Relaxed structures from a DFT study of RuCpEt(CO)2 adsorbed on bare Ru(0001)

They can include metastable forms and reference structures, such as a clean host or a free molecule. Learned potentials proposed many of the starting structures, and made any amorphous part.

A slab (C9H10O2Ru65), relaxed in r2SCAN+rVV10 with the first 32 atoms held:
86
Lattice="10.788 0 0 -5.394 9.3427 0 0 0 27" pbc="T T F"
Ru 0 1.557 5
Ru 2.697 1.557 5
Ru 5.394 1.557 5
Ru 8.091 1.557 5
Ru -1.349 3.893 5
Ru 1.349 3.893 5
Ru 4.045 3.893 5
Ru 6.743 3.893 5
Ru -2.697 6.229 5
Ru 0 6.229 5
Ru 2.697 6.229 5
Ru 5.394 6.229 5
Ru -4.045 8.564 5
Ru -1.349 8.564 5
Ru 1.349 8.564 5
Ru 4.045 8.564 5
Ru 1.349 0.779 7.126
Ru 4.045 0.779 7.126
Ru 6.743 0.779 7.126
Ru 9.44 0.779 7.126
Ru 0 3.114 7.126
Ru 2.697 3.114 7.126
Ru 5.394 3.114 7.126
Ru 8.091 3.114 7.126
Ru -1.349 5.45 7.126
Ru 1.349 5.45 7.126
Ru 4.045 5.45 7.126
Ru 6.743 5.45 7.126
Ru -2.697 7.786 7.126
Ru 0 7.786 7.126
Ru 2.697 7.786 7.126
Ru 5.394 7.786 7.126
Ru 5.408 1.557 9.238
Ru 1.345 3.895 9.24
Ru 4.054 3.896 9.241
Ru -2.689 6.215 9.233
Ru 0.003 6.229 9.25
Ru 2.704 6.225 9.23
Ru 5.395 6.224 9.242
Ru -1.35 8.57 9.218
Ru 4.047 8.566 9.246
Ru 0.025 1.543 9.262
Ru 2.704 1.531 9.252
Ru 8.105 1.548 9.254
Ru -1.335 3.884 9.253
Ru 6.75 3.885 9.251
Ru -4.022 8.567 9.254
Ru 1.353 8.56 9.252
Ru 6.762 0.78 11.288
Ru 9.43 0.794 11.295
Ru -0.025 3.122 11.292
Ru 5.433 3.125 11.276
Ru 8.103 3.102 11.297
Ru 2.696 3.18 11.29
Ru -1.34 5.43 11.287
Ru 4.046 5.447 11.273
Ru 6.748 5.403 11.274
Ru 1.342 5.47 11.28
Ru -0.017 7.792 11.301
Ru 2.679 7.781 11.283
Ru 5.344 7.757 11.308
Ru 1.354 0.782 11.448
Ru 4.091 0.788 11.373
Ru -2.691 7.725 11.384
C 2.843 1.646 12.87
C -3.942 8.096 12.952
O 2.867 2.793 13.377
O 5.827 7.554 13.41
H 0.105 7.422 13.621
Ru -2.495 9.199 13.746
H 0.446 1.046 13.971
H 5.801 0.692 14.213
C -0.533 8.012 14.279
C 5.051 0.035 14.629
C 1.094 0.67 14.765
H -2.014 6.496 14.983
C -1.62 7.499 15.043
H -4.776 9.123 15.173
H 1.845 2.598 15.437
C 4.07 0.383 15.586
C 1.289 1.74 15.814
C -2.114 8.552 15.848
H 3.955 1.349 16.049
H 0.303 2.106 16.123
H -2.927 8.478 16.552
H 1.783 1.373 16.716

A slab (C9H10O2Ru65), relaxed in r2SCAN+rVV10 with the first 32 atoms held:
86
Lattice="10.788 0 0 -5.394 9.3427 0 0 0 27" pbc="T T F"
Ru 0 1.557 5
Ru 2.697 1.557 5
Ru 5.394 1.557 5
Ru 8.091 1.557 5
Ru -1.349 3.893 5
Ru 1.349 3.893 5
Ru 4.045 3.893 5
Ru 6.743 3.893 5
Ru -2.697 6.229 5
Ru 0 6.229 5
Ru 2.697 6.229 5
Ru 5.394 6.229 5
Ru -4.045 8.564 5
Ru -1.349 8.564 5
Ru 1.349 8.564 5
Ru 4.045 8.564 5
Ru 1.349 0.779 7.126
Ru 4.045 0.779 7.126
Ru 6.743 0.779 7.126
Ru 9.44 0.779 7.126
Ru 0 3.114 7.126
Ru 2.697 3.114 7.126
Ru 5.394 3.114 7.126
Ru 8.091 3.114 7.126
Ru -1.349 5.45 7.126
Ru 1.349 5.45 7.126
Ru 4.045 5.45 7.126
Ru 6.743 5.45 7.126
Ru -2.697 7.786 7.126
Ru 0 7.786 7.126
Ru 2.697 7.786 7.126
Ru 5.394 7.786 7.126
Ru -0.002 1.552 9.246
Ru 8.103 1.551 9.237
Ru 6.752 3.892 9.248
Ru -2.691 6.226 9.243
Ru 0.007 6.228 9.249
Ru 2.696 6.218 9.233
Ru 5.407 6.228 9.25
Ru 1.364 8.556 9.24
Ru 4.066 8.563 9.209
Ru 5.402 1.549 9.252
Ru 2.719 1.554 9.252
Ru -1.337 3.882 9.253
Ru 1.351 3.88 9.251
Ru 4.053 3.888 9.256
Ru -4.034 8.558 9.262
Ru -1.343 8.552 9.257
Ru 1.394 0.799 11.319
Ru 4.048 0.783 11.284
Ru 6.741 0.828 11.29
Ru -0.004 3.142 11.29
Ru 2.721 3.128 11.291
Ru 5.4 3.103 11.29
Ru 8.093 3.142 11.292
Ru -1.36 5.445 11.296
Ru 1.345 5.397 11.28
Ru 4.044 5.425 11.291
Ru 6.761 5.437 11.288
Ru -2.682 7.753 11.29
Ru -0.025 7.794 11.333
Ru 5.373 7.751 11.323
Ru 9.419 0.75 11.406
Ru 2.705 7.733 11.366
C -0.246 0.466 13.007
C 1.886 8.077 13.07
O 0.817 0.893 13.461
O 0.788 8.041 13.584
H 7.524 1.231 13.674
H 4.358 5.42 13.848
Ru 3.846 8.429 13.757
H 6.501 7.039 14.063
H -1.248 2.424 14.44
C 8.095 0.806 14.512
C 4.419 6.319 14.452
C 5.555 7.169 14.57
H 7.364 0.37 15.193
C 8.907 1.902 15.163
C 3.395 6.825 15.304
H 2.404 6.411 15.416
C 5.23 8.206 15.499
H 8.237 2.651 15.603
H -4.906 9.012 15.797
H 9.557 1.535 15.962
C 3.903 7.979 15.956
H 3.366 8.592 16.662

A slab (C9H10O2Ru65), relaxed in r2SCAN+rVV10 with the first 32 atoms held:
86
Lattice="10.788 0 0 -5.394 9.3427 0 0 0 27" pbc="T T F"
Ru 0 1.557 5
Ru 2.697 1.557 5
Ru 5.394 1.557 5
Ru 8.091 1.557 5
Ru -1.349 3.893 5
Ru 1.349 3.893 5
Ru 4.045 3.893 5
Ru 6.743 3.893 5
Ru -2.697 6.229 5
Ru 0 6.229 5
Ru 2.697 6.229 5
Ru 5.394 6.229 5
Ru -4.045 8.564 5
Ru -1.349 8.564 5
Ru 1.349 8.564 5
Ru 4.045 8.564 5
Ru 1.349 0.779 7.126
Ru 4.045 0.779 7.126
Ru 6.743 0.779 7.126
Ru 9.44 0.779 7.126
Ru 0 3.114 7.126
Ru 2.697 3.114 7.126
Ru 5.394 3.114 7.126
Ru 8.091 3.114 7.126
Ru -1.349 5.45 7.126
Ru 1.349 5.45 7.126
Ru 4.045 5.45 7.126
Ru 6.743 5.45 7.126
Ru -2.697 7.786 7.126
Ru 0 7.786 7.126
Ru 2.697 7.786 7.126
Ru 5.394 7.786 7.126
Ru 5.408 1.547 9.244
Ru 8.095 1.547 9.244
Ru -1.346 3.891 9.235
Ru 1.355 3.878 9.223
Ru 4.063 3.894 9.232
Ru 5.402 6.226 9.25
Ru -1.342 8.549 9.25
Ru 4.052 8.546 9.248
Ru 1.358 8.552 9.227
Ru 0.027 1.559 9.258
Ru 2.691 1.564 9.254
Ru 6.755 3.888 9.252
Ru -2.686 6.226 9.253
Ru 0.01 6.219 9.25
Ru 2.703 6.216 9.253
Ru -4.039 8.579 9.262
Ru 4.098 0.739 11.306
Ru 9.387 0.733 11.304
Ru 6.749 0.766 11.272
Ru 5.435 3.135 11.274
Ru 8.072 3.132 11.277
Ru 1.354 5.415 11.331
Ru -1.366 5.454 11.283
Ru 4.074 5.455 11.285
Ru 6.751 5.452 11.295
Ru 5.4 7.742 11.291
Ru -2.698 7.75 11.294
Ru 0.014 7.774 11.278
Ru 2.69 7.77 11.282
Ru 1.347 0.784 11.436
Ru -0.031 3.135 11.367
Ru 2.76 3.132 11.374
C -0.128 1.639 12.881
C 3.009 1.818 12.959
H 1.308 5.928 13.319
O 9.681 1.067 13.409
O 3.963 1.183 13.43
Ru 1.385 2.646 13.714
H -3.059 8.587 13.783
H -4.837 8.545 13.89
C 1.285 5.033 13.97
H -0.906 4.669 14.214
C -3.919 8.786 14.435
C 0.105 4.468 14.539
H 3.443 4.756 14.466
C 2.411 4.516 14.675
C 1.48 0.852 14.982
H -3.848 8.073 15.266
H 2.398 1.008 15.546
H 0.622 0.979 15.643
C 0.496 3.588 15.567
C 1.934 3.62 15.655
H -0.169 3.017 16.196
H 2.539 3.083 16.367

A slab (C9H10O2Ru65), relaxed in r2SCAN+rVV10 with the first 32 atoms held:
86
Lattice="10.788 0 0 -5.394 9.3427 0 0 0 27" pbc="T T F"
Ru 0 1.557 5
Ru 2.697 1.557 5
Ru 5.394 1.557 5
Ru 8.091 1.557 5
Ru -1.349 3.893 5
Ru 1.349 3.893 5
Ru 4.045 3.893 5
Ru 6.743 3.893 5
Ru -2.697 6.229 5
Ru 0 6.229 5
Ru 2.697 6.229 5
Ru 5.394 6.229 5
Ru -4.045 8.564 5
Ru -1.349 8.564 5
Ru 1.349 8.564 5
Ru 4.045 8.564 5
Ru 1.349 0.779 7.126
Ru 4.045 0.779 7.126
Ru 6.743 0.779 7.126
Ru 9.44 0.779 7.126
Ru 0 3.114 7.126
Ru 2.697 3.114 7.126
Ru 5.394 3.114 7.126
Ru 8.091 3.114 7.126
Ru -1.349 5.45 7.126
Ru 1.349 5.45 7.126
Ru 4.045 5.45 7.126
Ru 6.743 5.45 7.126
Ru -2.697 7.786 7.126
Ru 0 7.786 7.126
Ru 2.697 7.786 7.126
Ru 5.394 7.786 7.126
Ru 0.001 1.562 9.248
Ru 5.394 1.558 9.247
Ru -1.346 3.887 9.239
Ru 1.362 3.894 9.245
Ru 4.052 3.885 9.242
Ru 6.747 3.888 9.246
Ru 0.009 6.232 9.229
Ru -4.033 8.55 9.246
Ru -1.346 8.562 9.231
Ru 1.37 8.557 9.23
Ru 4.063 8.556 9.25
Ru 2.708 1.556 9.258
Ru 8.099 1.552 9.257
Ru -2.694 6.222 9.26
Ru 2.697 6.223 9.26
Ru 5.409 6.227 9.252
Ru 1.316 0.807 11.31
Ru 4.077 0.79 11.322
Ru 6.765 0.787 11.289
Ru 9.419 0.777 11.286
Ru -0.002 3.09 11.268
Ru 2.715 3.144 11.286
Ru 5.4 3.131 11.288
Ru 8.094 3.11 11.287
Ru -1.35 5.413 11.307
Ru 1.35 5.426 11.319
Ru 4.053 5.442 11.294
Ru 6.714 5.429 11.301
Ru 2.737 7.795 11.287
Ru 5.371 7.752 11.291
Ru -2.686 7.779 11.428
Ru 0.034 7.855 11.363
C -0.374 6.772 12.93
C -3.024 8.935 13.015
O -0.056 5.619 13.288
O 1.494 0.334 13.459
H 6.724 0.76 13.783
H -2.688 6.099 13.836
Ru -1.23 8.403 13.767
H 4.388 2.087 14.03
C 5.882 0.465 14.403
C 4.654 1.173 14.542
C -2.398 6.752 14.662
H -4.388 7.607 14.832
H -1.667 6.211 15.264
C 0.461 8.682 15.276
H 1.244 7.946 15.383
C 3.856 0.471 15.49
C -3.624 7.142 15.456
H 2.861 0.745 15.803
H 6.718 6.239 15.891
C -0.785 8.693 15.95
H -3.411 7.825 16.282
H -1.112 7.971 16.681

A slab (C9H10O2Ru65), relaxed in r2SCAN+rVV10 with the first 32 atoms held:
86
Lattice="10.788 0 0 -5.394 9.3427 0 0 0 27" pbc="T T F"
Ru 0 1.557 5
Ru 2.697 1.557 5
Ru 5.394 1.557 5
Ru 8.091 1.557 5
Ru -1.349 3.893 5
Ru 1.349 3.893 5
Ru 4.045 3.893 5
Ru 6.743 3.893 5
Ru -2.697 6.229 5
Ru 0 6.229 5
Ru 2.697 6.229 5
Ru 5.394 6.229 5
Ru -4.045 8.564 5
Ru -1.349 8.564 5
Ru 1.349 8.564 5
Ru 4.045 8.564 5
Ru 1.349 0.779 7.126
Ru 4.045 0.779 7.126
Ru 6.743 0.779 7.126
Ru 9.44 0.779 7.126
Ru 0 3.114 7.126
Ru 2.697 3.114 7.126
Ru 5.394 3.114 7.126
Ru 8.091 3.114 7.126
Ru -1.349 5.45 7.126
Ru 1.349 5.45 7.126
Ru 4.045 5.45 7.126
Ru 6.743 5.45 7.126
Ru -2.697 7.786 7.126
Ru 0 7.786 7.126
Ru 2.697 7.786 7.126
Ru 5.394 7.786 7.126
Ru 2.703 1.558 9.24
Ru 8.096 1.555 9.238
Ru -1.344 3.89 9.247
Ru 1.38 3.872 9.248
Ru 4.047 3.867 9.208
Ru 6.751 3.89 9.249
Ru 0.004 6.226 9.249
Ru 2.692 6.231 9.231
Ru 5.407 6.231 9.225
Ru 4.046 8.564 9.24
Ru 0.011 1.558 9.252
Ru 5.397 1.562 9.262
Ru -2.684 6.221 9.254
Ru -4.029 8.562 9.256
Ru -1.341 8.559 9.256
Ru 1.362 8.564 9.264
Ru 1.288 0.748 11.338
Ru 6.732 0.792 11.293
Ru 9.443 0.801 11.291
Ru -0.035 3.108 11.284
Ru 8.113 3.105 11.287
Ru 5.396 3.156 11.336
Ru 1.323 5.417 11.3
Ru -1.351 5.453 11.291
Ru 4.061 5.475 11.293
Ru 6.77 5.467 11.284
Ru -2.684 7.743 11.297
Ru -0.012 7.805 11.296
Ru 2.704 7.806 11.33
Ru 5.433 7.809 11.269
Ru 4.093 0.735 11.364
Ru 2.733 3.136 11.45
C 2.676 1.526 12.716
C 3.695 6.16 13.165
H 1.353 5.151 13.267
O 3.323 7.259 13.527
Ru 4.019 4.325 13.635
H 6.903 3.145 13.791
O 2.472 1.232 13.864
H 1.444 3.563 14.045
C 1.899 4.556 14.062
C 6.035 3.426 14.371
H 4.894 1.511 14.508
C 4.998 2.546 14.795
H 6.398 5.587 14.819
C 5.786 4.706 14.949
C 1.538 5.298 15.341
H 0.453 5.43 15.4
H 1.993 6.288 15.382
C 4.115 3.269 15.628
C 4.601 4.611 15.739
H 3.224 2.866 16.082
H 1.844 4.736 16.225
H 4.17 5.405 16.326

A slab (C9H10O2Ru65), relaxed in r2SCAN+rVV10 with the first 32 atoms held:
86
Lattice="10.788 0 0 -5.394 9.3427 0 0 0 27" pbc="T T F"
Ru 0 1.557 5
Ru 2.697 1.557 5
Ru 5.394 1.557 5
Ru 8.091 1.557 5
Ru -1.349 3.893 5
Ru 1.349 3.893 5
Ru 4.045 3.893 5
Ru 6.743 3.893 5
Ru -2.697 6.229 5
Ru 0 6.229 5
Ru 2.697 6.229 5
Ru 5.394 6.229 5
Ru -4.045 8.564 5
Ru -1.349 8.564 5
Ru 1.349 8.564 5
Ru 4.045 8.564 5
Ru 1.349 0.779 7.126
Ru 4.045 0.779 7.126
Ru 6.743 0.779 7.126
Ru 9.44 0.779 7.126
Ru 0 3.114 7.126
Ru 2.697 3.114 7.126
Ru 5.394 3.114 7.126
Ru 8.091 3.114 7.126
Ru -1.349 5.45 7.126
Ru 1.349 5.45 7.126
Ru 4.045 5.45 7.126
Ru 6.743 5.45 7.126
Ru -2.697 7.786 7.126
Ru 0 7.786 7.126
Ru 2.697 7.786 7.126
Ru 5.394 7.786 7.126
Ru 0.021 1.546 9.25
Ru 8.097 1.55 9.238
Ru 2.707 1.558 9.232
Ru -1.345 3.89 9.247
Ru 1.358 3.876 9.248
Ru 6.752 3.888 9.248
Ru 0.007 6.221 9.239
Ru 2.705 6.218 9.249
Ru 5.406 6.205 9.215
Ru -4.027 8.573 9.219
Ru 4.051 8.562 9.235
Ru 5.397 1.555 9.259
Ru 4.046 3.885 9.26
Ru -2.69 6.213 9.25
Ru -1.349 8.564 9.258
Ru 1.349 8.56 9.251
Ru 6.713 0.779 11.293
Ru 9.474 0.755 11.325
Ru -0.014 3.144 11.29
Ru 5.433 3.114 11.289
Ru 8.082 3.118 11.282
Ru -1.334 5.432 11.295
Ru 1.326 5.436 11.292
Ru 4.044 5.432 11.327
Ru 6.77 5.396 11.277
Ru -2.69 7.757 11.306
Ru 0.006 7.789 11.292
Ru 2.654 7.803 11.282
Ru 5.388 7.809 11.295
Ru 4.095 0.758 11.354
Ru 2.682 3.169 11.354
Ru 1.288 0.74 11.456
C 2.661 1.572 12.726
C 4.756 7.163 13.146
H -3.177 7.41 13.119
O 4.265 6.119 13.53
Ru 5.335 8.945 13.614
H 8.553 1.76 13.826
O 2.872 1.758 13.894
C -3.517 8.031 14.006
H -2.791 8.823 14.167
C 9.259 1.179 14.403
H 0.293 2.483 14.461
C -0.212 1.581 14.774
H 2.703 8.678 14.901
H 6.576 6.208 14.99
C 3.612 9.251 15.002
C -3.475 7.002 15.126
H -2.486 6.532 15.168
C 0.339 0.571 15.602
C 4.76 8.879 15.761
H 1.334 0.589 16.019
H -3.652 7.468 16.098
H 4.868 7.978 16.342

A slab (C9H10O2Ru65), relaxed in r2SCAN+rVV10 with the first 32 atoms held:
86
Lattice="10.788 0 0 -5.394 9.3427 0 0 0 27" pbc="T T F"
Ru 0 1.557 5
Ru 2.697 1.557 5
Ru 5.394 1.557 5
Ru 8.091 1.557 5
Ru -1.349 3.893 5
Ru 1.349 3.893 5
Ru 4.045 3.893 5
Ru 6.743 3.893 5
Ru -2.697 6.229 5
Ru 0 6.229 5
Ru 2.697 6.229 5
Ru 5.394 6.229 5
Ru -4.045 8.564 5
Ru -1.349 8.564 5
Ru 1.349 8.564 5
Ru 4.045 8.564 5
Ru 1.349 0.779 7.126
Ru 4.045 0.779 7.126
Ru 6.743 0.779 7.126
Ru 9.44 0.779 7.126
Ru 0 3.114 7.126
Ru 2.697 3.114 7.126
Ru 5.394 3.114 7.126
Ru 8.091 3.114 7.126
Ru -1.349 5.45 7.126
Ru 1.349 5.45 7.126
Ru 4.045 5.45 7.126
Ru 6.743 5.45 7.126
Ru -2.697 7.786 7.126
Ru 0 7.786 7.126
Ru 2.697 7.786 7.126
Ru 5.394 7.786 7.126
Ru 8.096 1.549 9.231
Ru 2.696 1.565 9.192
Ru 5.412 1.555 9.236
Ru 1.361 3.882 9.242
Ru -2.692 6.218 9.248
Ru 0.011 6.221 9.248
Ru 2.706 6.224 9.239
Ru 5.404 6.224 9.246
Ru -1.336 8.549 9.221
Ru 0.013 1.546 9.257
Ru -1.349 3.891 9.257
Ru 4.045 3.889 9.26
Ru 6.752 3.892 9.255
Ru -4.042 8.572 9.253
Ru 1.356 8.565 9.252
Ru 4.062 8.562 9.252
Ru 4.048 0.749 11.291
Ru 6.767 0.784 11.323
Ru 9.438 0.766 11.345
Ru -0.018 3.144 11.296
Ru 2.701 3.093 11.326
Ru 8.123 3.132 11.29
Ru 5.398 3.157 11.29
Ru -1.334 5.435 11.293
Ru 1.348 5.449 11.281
Ru 6.744 5.429 11.293
Ru 4.054 5.476 11.291
Ru 0.021 7.743 11.275
Ru -2.68 7.764 11.311
Ru 2.69 7.755 11.289
Ru 5.368 7.751 11.33
Ru 1.363 0.787 11.461
C 0.052 0.233 12.854
C 4.894 1.127 13.092
H -3.061 8.139 13.159
O 6.041 1.057 13.499
Ru 3.047 1.439 13.6
H 2.574 4.478 13.814
H -1.347 8.242 13.752
C -2.363 8.606 13.926
O 10.587 0.033 13.998
H 0.481 2.867 14.375
C 2.61 3.559 14.384
C 1.498 2.73 14.716
H 4.767 3.4 14.943
C 3.764 3.007 15.014
H -2.717 6.916 15.207
C -2.872 8 15.227
H -3.937 8.177 15.376
C 1.958 1.683 15.55
C 3.365 1.851 15.749
H 1.341 0.899 15.953
H -2.323 8.39 16.087
H 4.009 1.233 16.354

A slab (C9H10O2Ru65), relaxed in rev-vdW-DF2 with the first 32 atoms held:
86
Lattice="10.8452 0 0 -5.4226 9.3922 0 0 0 27.1431" pbc="T T F"
Ru 0 1.565 5.026
Ru 2.711 1.565 5.026
Ru 5.423 1.565 5.026
Ru 8.134 1.565 5.026
Ru -1.356 3.914 5.026
Ru 1.356 3.914 5.026
Ru 4.066 3.914 5.026
Ru 6.779 3.914 5.026
Ru -2.711 6.262 5.026
Ru 0 6.262 5.026
Ru 2.711 6.262 5.026
Ru 5.423 6.262 5.026
Ru -4.066 8.609 5.026
Ru -1.356 8.609 5.026
Ru 1.356 8.609 5.026
Ru 4.066 8.609 5.026
Ru 1.356 0.783 7.164
Ru 4.066 0.783 7.164
Ru 6.779 0.783 7.164
Ru 9.49 0.783 7.164
Ru 0 3.131 7.164
Ru 2.711 3.131 7.164
Ru 5.423 3.131 7.164
Ru 8.134 3.131 7.164
Ru -1.356 5.479 7.164
Ru 1.356 5.479 7.164
Ru 4.066 5.479 7.164
Ru 6.779 5.479 7.164
Ru -2.711 7.827 7.164
Ru 0 7.827 7.164
Ru 2.711 7.827 7.164
Ru 5.423 7.827 7.164
Ru 2.717 1.54 9.301
Ru 0.025 1.551 9.311
Ru 5.436 1.566 9.285
Ru 8.147 1.557 9.301
Ru -1.342 3.905 9.3
Ru 1.35 3.915 9.289
Ru 4.074 3.916 9.29
Ru 6.785 3.909 9.297
Ru -2.705 6.25 9.283
Ru 0.003 6.261 9.296
Ru 2.717 6.259 9.278
Ru 5.423 6.256 9.291
Ru -4.043 8.616 9.302
Ru -1.362 8.617 9.271
Ru 1.358 8.606 9.298
Ru 4.064 8.613 9.292
Ru 6.796 0.783 11.349
Ru 5.464 3.144 11.337
Ru 6.786 5.434 11.336
Ru -1.35 5.459 11.347
Ru 1.349 5.5 11.342
Ru 4.068 5.477 11.335
Ru 2.69 7.821 11.345
Ru 4.119 0.799 11.44
Ru 9.477 0.801 11.356
Ru -0.024 3.135 11.354
Ru 8.146 3.122 11.356
Ru 2.707 3.198 11.354
Ru -2.698 7.768 11.441
Ru -0.017 7.835 11.357
Ru 5.366 7.798 11.362
Ru 1.364 0.781 11.516
C 2.928 1.685 12.954
C -4.01 8.252 12.973
O 2.936 2.843 13.452
O 5.828 7.687 13.466
H 0.015 7.393 13.698
Ru -2.517 9.281 13.813
H 0.511 1.218 14.02
H 5.821 0.596 14.372
C -0.621 7.99 14.362
C 1.114 0.781 14.829
C -0.389 9.344 14.756
H -2.184 6.504 14.983
C -1.751 7.497 15.084
H -4.848 9.294 15.2
H 1.956 2.658 15.568
C 4.038 0.309 15.703
C 1.339 1.817 15.912
C -2.228 8.547 15.91
H 3.953 1.269 16.202
H 0.358 2.236 16.201
H -3.066 8.482 16.598
H 1.785 1.401 16.829

A slab (C9H10O2Ru65), relaxed in vdW-DF2 with the first 32 atoms held:
86
Lattice="11.1785 0 0 -5.5893 9.6809 0 0 0 27.9774" pbc="T T F"
Ru 0 1.613 5.181
Ru 2.795 1.613 5.181
Ru 5.589 1.613 5.181
Ru 8.384 1.613 5.181
Ru -1.398 4.034 5.181
Ru 1.398 4.034 5.181
Ru 4.191 4.034 5.181
Ru 6.987 4.034 5.181
Ru -2.795 6.455 5.181
Ru 0 6.455 5.181
Ru 2.795 6.455 5.181
Ru 5.589 6.455 5.181
Ru -4.191 8.874 5.181
Ru -1.398 8.874 5.181
Ru 1.398 8.874 5.181
Ru 4.191 8.874 5.181
Ru 1.398 0.807 7.384
Ru 4.191 0.807 7.384
Ru 6.987 0.807 7.384
Ru 9.782 0.807 7.384
Ru 0 3.227 7.384
Ru 2.795 3.227 7.384
Ru 5.589 3.227 7.384
Ru 8.384 3.227 7.384
Ru -1.398 5.647 7.384
Ru 1.398 5.647 7.384
Ru 4.191 5.647 7.384
Ru 6.987 5.647 7.384
Ru -2.795 8.068 7.384
Ru 0 8.068 7.384
Ru 2.795 8.068 7.384
Ru 5.589 8.068 7.384
Ru -1.387 8.871 9.52
Ru 0.004 1.611 9.58
Ru 2.823 1.593 9.594
Ru 5.587 1.613 9.576
Ru 8.394 1.607 9.585
Ru -1.387 4.028 9.583
Ru 1.4 4.038 9.584
Ru 4.194 4.037 9.575
Ru 6.993 4.03 9.589
Ru -2.794 6.459 9.576
Ru 0.001 6.455 9.584
Ru 2.801 6.451 9.567
Ru 5.588 6.451 9.575
Ru -4.16 8.86 9.595
Ru 1.397 8.872 9.585
Ru 4.19 8.869 9.588
Ru 1.349 0.833 11.69
Ru 7.001 0.814 11.696
Ru 9.765 0.818 11.698
Ru -0.019 3.236 11.696
Ru 5.631 3.248 11.683
Ru 8.397 3.219 11.705
Ru 2.788 3.27 11.718
Ru -1.398 5.627 11.694
Ru 6.99 5.601 11.684
Ru 1.396 5.662 11.689
Ru 4.183 5.653 11.691
Ru -0.009 8.07 11.7
Ru 2.779 8.062 11.693
Ru 5.549 8.052 11.724
Ru 4.221 0.818 11.862
Ru -2.785 8.04 11.862
C 3.45 1.532 13.619
C -3.769 8.326 13.616
O 3.175 2.688 13.943
O 6.287 7.979 13.974
H 0.407 7.329 14.275
Ru -2.167 9.345 14.429
H 1.035 1.068 14.733
H 6.475 0.197 14.991
C -0.18 7.913 14.968
C 0.088 9.257 15.368
C 1.646 0.608 15.509
H -1.768 6.471 15.606
C -1.319 7.448 15.694
H -4.483 9.428 15.897
H 2.576 2.444 16.271
C -0.885 9.634 16.338
C -1.758 8.502 16.544
C 1.951 1.62 16.615
H 4.669 0.891 16.866
H 1.006 2.056 16.962
H -2.569 8.447 17.252
H 2.425 1.162 17.486

A slab (C9H10O2Ru65), relaxed in rev-vdW-DF2 with the first 32 atoms held:
86
Lattice="10.8452 0 0 -5.4226 9.3922 0 0 0 27.1431" pbc="T T F"
Ru 0 1.565 5.026
Ru 2.711 1.565 5.026
Ru 5.423 1.565 5.026
Ru 8.134 1.565 5.026
Ru -1.356 3.914 5.026
Ru 1.356 3.914 5.026
Ru 4.066 3.914 5.026
Ru 6.779 3.914 5.026
Ru -2.711 6.262 5.026
Ru 0 6.262 5.026
Ru 2.711 6.262 5.026
Ru 5.423 6.262 5.026
Ru -4.066 8.609 5.026
Ru -1.356 8.609 5.026
Ru 1.356 8.609 5.026
Ru 4.066 8.609 5.026
Ru 1.356 0.783 7.164
Ru 4.066 0.783 7.164
Ru 6.779 0.783 7.164
Ru 9.49 0.783 7.164
Ru 0 3.131 7.164
Ru 2.711 3.131 7.164
Ru 5.423 3.131 7.164
Ru 8.134 3.131 7.164
Ru -1.356 5.479 7.164
Ru 1.356 5.479 7.164
Ru 4.066 5.479 7.164
Ru 6.779 5.479 7.164
Ru -2.711 7.827 7.164
Ru 0 7.827 7.164
Ru 2.711 7.827 7.164
Ru 5.423 7.827 7.164
Ru 0.02 1.555 9.299
Ru 2.719 1.566 9.283
Ru 5.424 1.564 9.305
Ru 8.138 1.559 9.286
Ru -1.353 3.911 9.294
Ru 1.362 3.899 9.293
Ru 4.066 3.906 9.308
Ru 6.786 3.91 9.295
Ru -2.707 6.248 9.297
Ru 5.433 6.239 9.266
Ru 0.006 6.254 9.289
Ru 2.717 6.252 9.297
Ru -4.051 8.618 9.27
Ru -1.359 8.609 9.304
Ru 1.356 8.605 9.297
Ru 4.072 8.608 9.283
Ru 5.459 3.132 11.35
Ru 8.125 3.134 11.342
Ru 6.805 5.429 11.338
Ru 2.667 7.848 11.345
Ru 4.109 0.763 11.414
Ru 6.749 0.784 11.352
Ru 9.521 0.761 11.384
Ru -0.015 3.161 11.352
Ru 2.694 3.178 11.412
Ru -1.343 5.464 11.355
Ru 1.332 5.465 11.353
Ru 4.064 5.457 11.385
Ru -2.703 7.797 11.363
Ru 0.003 7.829 11.352
Ru 5.418 7.849 11.361
Ru 1.294 0.745 11.519
C 2.691 1.584 12.801
C 4.754 7.202 13.206
H -3.207 7.541 13.218
O 4.271 6.147 13.595
Ru 5.308 9 13.685
H 8.569 1.798 13.867
O 2.876 1.754 13.983
C -3.596 8.098 14.133
H -2.893 8.909 14.348
C 9.256 1.196 14.458
H 0.254 2.484 14.586
C -0.273 1.577 14.873
H 2.623 8.746 14.899
H 6.568 6.204 15.012
C 3.546 9.308 15.033
C -3.572 7.025 15.214
H -2.562 6.585 15.286
C 0.241 0.544 15.705
C 4.671 8.909 15.822
H 1.227 0.545 16.162
H -3.812 7.445 16.203
H 4.75 7.993 16.399
